Relaxed structures: amorphous Fe54Ni35Zr11

A learned potential made each cell by melting and quenching, and DFT then relaxed it at 0 K.

A cell of the glass, with its volume free (Fe54Ni35Zr11), relaxed in r2SCAN:
100
Lattice="10.8132 0 0 0 10.8132 0 0 0 10.8132" pbc="T T T"
Zr 9.369 1.365 0.101
Ni 2.463 8.254 0.365
Ni 6.858 0.388 0.457
Ni 10.711 3.544 0.487
Ni 0.347 10.18 0.528
Ni 8.27 3.786 0.608
Fe 1.054 6.026 0.631
Fe 1.88 1.755 0.804
Zr 4.761 9.053 1.073
Fe 4.318 0.91 1.178
Ni 9.726 7.657 1.205
Fe 6.078 4.576 1.299
Ni 7.831 6.197 1.284
Fe 3.936 3.173 1.552
Fe 7.439 8.801 1.621
Zr 3.58 5.858 1.653
Ni 2.322 10.305 1.728
Fe 6.718 2.46 2.102
Fe 10.013 5.373 2.118
Fe 0.981 8.119 2.064
Fe 1.299 3.73 2.28
Ni 8.389 0.705 2.365
Fe 0.176 1.185 2.417
Ni 5.888 6.674 2.514
Fe 9.731 9.626 2.522
Fe 6.168 0.006 2.691
Fe 9.413 2.952 2.773
Ni 3.108 8.19 3.005
Ni 2.468 1.533 3.132
Ni 1.614 6.033 3.19
Fe 7.894 4.878 3.361
Fe 3.915 10.43 3.4
Ni 8.049 7.465 3.53
Ni 4.863 1.856 3.562
Ni 10.383 7.296 3.708
Fe 5.618 4.24 3.766
Fe 5.646 8.529 3.88
Fe 7.839 9.83 4.062
Zr 3.115 3.885 4.243
Zr 1.114 10.021 4.168
Fe 10.724 4.923 4.328
Ni 9.53 0.809 4.436
Ni 7.249 1.814 4.422
Fe 3.925 6.572 4.554
Ni 6.354 6.292 4.875
Zr 0.714 2.371 5.116
Ni 8.989 3.36 5.098
Fe 1.535 7.374 5.086
Fe 3.378 8.947 5.316
Ni 8.846 6.088 5.42
Fe 9.679 8.791 5.361
Fe 3.1 0.817 5.482
Zr 5.614 10.727 5.465
Ni 5.25 2.721 5.752
Fe 7.428 8.183 5.987
Ni 1.786 5.182 6.199
Fe 4.455 5.04 6.316
Fe 8.203 10.614 6.321
Ni 10.644 0 6.392
Fe 5.076 7.732 6.519
Ni 3.029 2.956 6.667
Fe 10.228 4.579 6.73
Zr 7.228 4.481 6.751
Fe 10.767 7.046 6.806
Fe 1.244 9.146 7.044
Fe 6.713 1.568 7.275
Fe 2.736 7.137 7.344
Zr 9.439 1.909 7.436
Fe 1.753 0.932 7.492
Fe 3.622 9.739 7.451
Fe 4.334 1.227 7.676
Fe 6.211 9.717 7.744
Ni 1.067 3.337 7.778
Fe 8.951 8.949 8.005
Ni 5.26 3.433 8.198
Fe 9.033 6.254 8.204
Ni 6.891 7.38 8.239
Ni 3.048 4.633 8.329
Fe 5.059 6.04 8.375
Fe 0.789 5.549 8.696
Ni 7.926 0.224 8.92
Ni 10.62 10.6 8.875
Fe 9.605 3.912 9.039
Fe 7.546 2.68 9.218
Ni 4.484 8.362 9.168
Fe 0.771 2.008 9.536
Ni 5.123 0.174 9.62
Zr 0.266 8.061 9.608
Ni 3.471 2.306 9.693
Fe 7.114 5.055 9.679
Fe 2.96 6.517 9.801
Zr 2.544 10.517 9.799
Fe 6.685 9.193 9.95
Fe 4.566 4.554 10.243
Fe 8.214 7.461 10.164
Fe 2.129 4.103 10.546
Fe 9.678 5.648 10.537
Fe 5.733 2.455 10.636
Ni 8.953 9.626 10.645
Fe 5.767 6.796 10.728

A cell of the glass, with its volume free (Fe54Ni35Zr11), relaxed in r2SCAN:
100
Lattice="10.8104 0 0 0 10.8104 0 0 0 10.8104" pbc="T T T"
Ni 0.044 0.549 0.142
Fe 6.871 5.437 0.221
Ni 0.221 6.242 0.198
Fe 4.352 2.27 0.301
Ni 6.731 3.213 0.533
Zr 0.541 8.764 0.588
Ni 8.705 8.875 0.645
Zr 2.512 0.371 0.923
Fe 6.681 0.961 0.96
Ni 8.97 4.144 1.235
Fe 2.089 3.266 1.285
Zr 2.736 6.333 1.384
Ni 4.049 8.715 1.426
Fe 6.446 9.502 1.542
Ni 8.965 0.147 1.603
Ni 4.645 4.43 1.561
Ni 10.51 2.301 1.798
Zr 8.834 6.614 1.782
Fe 5.819 6.865 1.986
Ni 0.41 4.697 2.14
Fe 4.687 0.28 2.304
Fe 8.147 2.267 2.406
Fe 0.534 0.176 2.696
Fe 5.863 2.423 2.692
Fe 6.958 4.643 2.705
Ni 0.509 7.039 2.787
Fe 3.575 2.383 2.869
Fe 9.91 8.94 2.879
Fe 2.021 9.049 2.891
Fe 7.596 8.691 3.302
Fe 6.838 0.244 3.375
Ni 2.804 4.558 3.355
Fe 1.222 2.574 3.638
Ni 4.674 6.108 3.848
Fe 2.741 0.391 3.928
Zr 4.914 8.875 3.903
Zr 9.504 3.878 3.996
Fe 2.499 7.016 4.131
Zr 9.265 0.495 4.239
Fe 5.133 3.923 4.328
Fe 7.108 6.562 4.304
Ni 0.844 5.263 4.502
Fe 4.939 1.116 4.732
Fe 9.716 6.749 4.703
Fe 0.205 9.016 4.941
Fe 7.171 2.152 5.255
Fe 2.515 9.248 5.338
Fe 0.818 0.86 5.39
Fe 3.076 2.615 5.445
Ni 7.48 4.461 5.39
Fe 8.566 8.68 5.377
Ni 3.203 4.992 5.755
Fe 6.942 10.505 5.822
Ni 4.007 7.363 5.931
Fe 0.932 3.532 6.016
Ni 6.355 8.138 6.043
Ni 5.728 5.822 6.28
Fe 4.687 9.763 6.41
Ni 3.047 0.522 6.503
Fe 9.576 2.224 6.474
Ni 9.871 5.018 6.489
Ni 5.225 3.528 6.582
Zr 1.463 6.778 6.594
Fe 8.038 6.51 6.811
Fe 9.501 10.425 6.754
Ni 5.437 1.243 7.112
Fe 9.959 7.976 7.189
Fe 0.891 9.851 7.153
Fe 1.473 1.79 7.549
Fe 2.955 8.896 7.77
Fe 7.805 0.855 7.868
Zr 7.537 3.722 7.893
Ni 7.761 8.882 7.92
Fe 4.095 5.32 7.99
Fe 1.814 4.265 8.136
Fe 4.964 7.631 8.079
Fe 3.76 2.724 8.276
Ni 10.371 3.393 8.384
Fe 5.708 9.965 8.442
Ni 10.39 0.969 8.525
Fe 10.735 5.791 8.65
Ni 6.676 6.075 8.714
Fe 3.589 0.361 8.859
Fe 0.755 8.066 8.946
Ni 2.422 6.501 9.31
Fe 9.661 9.7 9.265
Fe 6.007 1.637 9.389
Ni 1.453 10.375 9.37
Fe 9.029 7.306 9.515
Ni 5.4 4.051 9.567
Ni 1.773 2.108 9.85
Ni 8.874 4.924 9.81
Fe 3.415 8.669 10.007
Ni 7.5 10.454 10.024
Fe 3.053 4.299 10.199
Zr 8.863 2.032 10.303
Zr 6.399 8.076 10.344
Ni 4.637 6.232 10.38
Fe 0.321 3.909 10.609
Ni 4.963 10.506 10.697

A cell of the glass, with its volume free (Fe54Ni35Zr11), relaxed in r2SCAN:
100
Lattice="10.8216 0 0 0 10.8216 0 0 0 10.8216" pbc="T T T"
Fe 6.357 9.366 0.093
Fe 6.713 1.51 0.24
Fe 3.427 5.853 0.286
Fe 5.699 4.18 0.571
Fe 3.701 8.147 0.568
Fe 10.686 10.801 0.586
Zr 4.182 0.093 0.68
Ni 9.161 1.704 0.716
Ni 1.171 4.664 0.681
Fe 5.884 6.762 0.856
Fe 9.75 3.928 1.292
Ni 7.798 5.344 1.26
Fe 8.194 10.496 1.515
Fe 0.876 2.269 1.589
Fe 7.917 8.013 1.634
Ni 1.193 8.498 1.611
Ni 4.995 2.425 1.82
Zr 10.211 6.475 1.89
Fe 3.404 4.258 2.038
Fe 1.83 10.731 2.064
Fe 7.461 2.788 2.21
Ni 5.469 8.795 2.18
Ni 6.149 0.41 2.426
Fe 2.095 6.306 2.468
Fe 9.917 9.077 2.51
Fe 4.459 6.484 2.781
Fe 10.364 0.525 2.887
Fe 2.924 1.952 2.885
Fe 3.125 8.654 2.979
Fe 0.715 4.222 3.128
Ni 9.639 2.615 3.272
Fe 6.02 4.526 3.298
Ni 6.84 6.788 3.37
Ni 8.706 4.86 3.502
Ni 3.999 10.77 3.482
Ni 7.384 9.23 3.595
Ni 8.057 0.719 3.787
Fe 0.639 7.848 4.004
Ni 5.316 2.165 4.102
Ni 1.105 2.122 4.345
Fe 9.126 7.168 4.27
Ni 5.186 8.443 4.446
Zr 3.243 4.32 4.512
Zr 1.244 10.261 4.719
Ni 3.015 7.115 4.77
Fe 9.363 9.59 4.779
Fe 5.974 10.797 4.898
Fe 0.825 5.786 5.108
Zr 7.658 2.888 5.151
Fe 5.162 6.224 5.172
Fe 9.737 1.106 5.321
Fe 10.341 3.559 5.404
Ni 7.365 5.488 5.451
Ni 3.509 9.548 5.53
Zr 3.45 1.453 5.842
Ni 5.426 3.932 5.973
Zr 7.232 8.156 6.03
Fe 10.183 7.762 6.447
Fe 7.72 0.068 6.546
Fe 1.621 3.805 6.53
Fe 9.462 5.477 6.466
Ni 1.76 7.96 6.496
Ni 0.708 1.388 6.679
Fe 3.164 5.744 6.924
Fe 10.318 10.12 6.908
Fe 5.999 1.803 7.026
Fe 4.425 7.86 7.034
Fe 5.141 10.272 7.104
Fe 5.895 5.752 7.431
Ni 0.774 6.053 7.532
Ni 3.794 3.393 7.727
Fe 7.775 4.116 7.74
Zr 2.272 10.127 7.831
Ni 10.528 3.695 7.855
Ni 8.039 6.706 7.954
Zr 8.992 1.664 8.338
Ni 9.023 8.895 8.335
Ni 6.699 9.021 8.429
Fe 1.794 2.186 8.464
Ni 0.486 8.239 8.64
Fe 4.071 1.181 8.711
Fe 2.801 7.289 8.886
Fe 6.292 0.436 9.027
Fe 5.959 3.095 9.117
Ni 1.882 4.686 9.089
Fe 4.399 5.157 9.129
Ni 0.017 10.732 9.103
Ni 4.33 9.437 9.261
Fe 5.376 7.369 9.442
Zr 9.886 5.543 9.57
Fe 6.898 5.43 9.71
Ni 8.424 10.472 9.999
Ni 0.134 2.863 10.145
Fe 7.924 7.615 10.166
Ni 1.865 0.858 10.407
Fe 8.096 3.487 10.356
Fe 1.846 9.328 10.391
Zr 3.207 3.034 10.615
Fe 1.3 6.874 10.644
Fe 10.068 8.584 10.713

A cell of the glass, with its volume free (Fe54Ni35Zr11), relaxed in r2SCAN:
100
Lattice="10.8355 0 0 0 10.8355 0 0 0 10.8355" pbc="T T T"
Ni 8.683 0.949 0.079
Fe 6.25 0.503 0.165
Ni 1.083 5.802 0.295
Zr 3.159 4.311 0.379
Ni 7.756 9.43 0.636
Fe 10.288 9.556 0.566
Fe 3.035 7.346 0.725
Fe 7.071 7.212 0.782
Zr 2.173 10.27 0.769
Fe 7.836 4.901 0.895
Fe 0.029 1.135 1.246
Ni 5.501 3.612 1.171
Zr 5.076 9.069 1.228
Ni 4.162 1.425 1.297
Fe 5.401 5.897 1.569
Ni 0.767 3.413 1.742
Ni 6.989 1.942 1.826
Ni 9.993 5.446 1.818
Fe 9.108 2.896 1.852
Fe 0.908 7.605 1.883
Fe 9.289 8.129 2.18
Zr 8.646 0.004 2.542
Fe 2.015 1.539 2.519
Ni 3.29 6.098 2.662
Ni 3.194 3.522 2.817
Fe 5.932 0.088 2.946
Fe 3.249 8.554 2.933
Fe 7.12 3.999 3.085
Fe 1.193 5.259 3.053
Fe 7.911 6.438 3.127
Ni 7.035 8.693 3.071
Fe 5.195 2.304 3.396
Zr 0.665 9.847 3.436
Fe 3.59 0.078 3.526
Fe 10.408 1.758 3.573
Ni 5.288 7.087 3.67
Fe 4.919 4.674 3.845
Fe 10.461 6.867 3.907
Fe 9.409 4.286 3.978
Fe 7.89 2.044 4.28
Fe 1.295 3.093 4.293
Fe 9.076 8.668 4.539
Fe 5.059 9.204 4.732
Ni 6.864 5.433 4.947
Zr 2.27 7.27 4.882
Ni 7.336 10.292 4.891
Ni 2.856 4.76 4.984
Ni 9.554 0.22 5.18
Fe 5.428 0.742 5.316
Fe 3.693 2.438 5.439
Fe 0.33 5.038 5.422
Fe 6.862 7.806 5.533
Ni 2.875 9.605 5.479
Fe 6.081 3.223 5.649
Fe 8.877 6.337 5.668
Ni 4.758 6.044 5.81
Ni 0.235 9.317 5.947
Zr 1.448 0.807 6.02
Fe 10.146 2.528 5.952
Fe 8.348 3.977 6.423
Ni 7.662 1.354 6.53
Ni 0.07 7.119 6.567
Fe 1.687 3.466 6.68
Fe 8.563 9.166 6.815
Fe 2.092 5.883 7.11
Ni 6.293 10.035 7.086
Fe 6.781 5.732 7.342
Fe 9.812 0.312 7.512
Ni 5.26 1.574 7.5
Fe 3.895 10.432 7.475
Ni 10.404 4.531 7.609
Zr 4.629 7.694 7.582
Fe 1.943 8.523 7.584
Zr 4.279 4.294 7.719
Ni 8.977 7.059 7.924
Ni 2.964 1.958 8.139
Ni 6.736 3.341 8.141
Fe 0.55 2.135 8.288
Ni 9.016 2.496 8.338
Fe 10.579 8.93 8.471
Fe 7.179 0.865 8.809
Fe 0.425 6.351 8.801
Ni 1.774 10.655 8.778
Fe 1.818 4.183 8.954
Ni 8.353 4.952 9.07
Ni 7.031 7.372 9.134
Fe 8.373 9.562 9.238
Ni 2.793 6.48 9.309
Fe 5.849 9.491 9.392
Fe 3.445 8.939 9.619
Fe 4.038 0.441 9.808
Fe 10.584 0.437 9.763
Fe 5.109 2.535 9.871
Fe 6.046 5.031 9.937
Ni 1.197 8.188 10.183
Zr 10.331 3.701 10.328
Ni 4.966 7.072 10.26
Fe 7.491 2.912 10.406
Ni 1.904 1.956 10.451
Zr 9.442 7.04 10.549
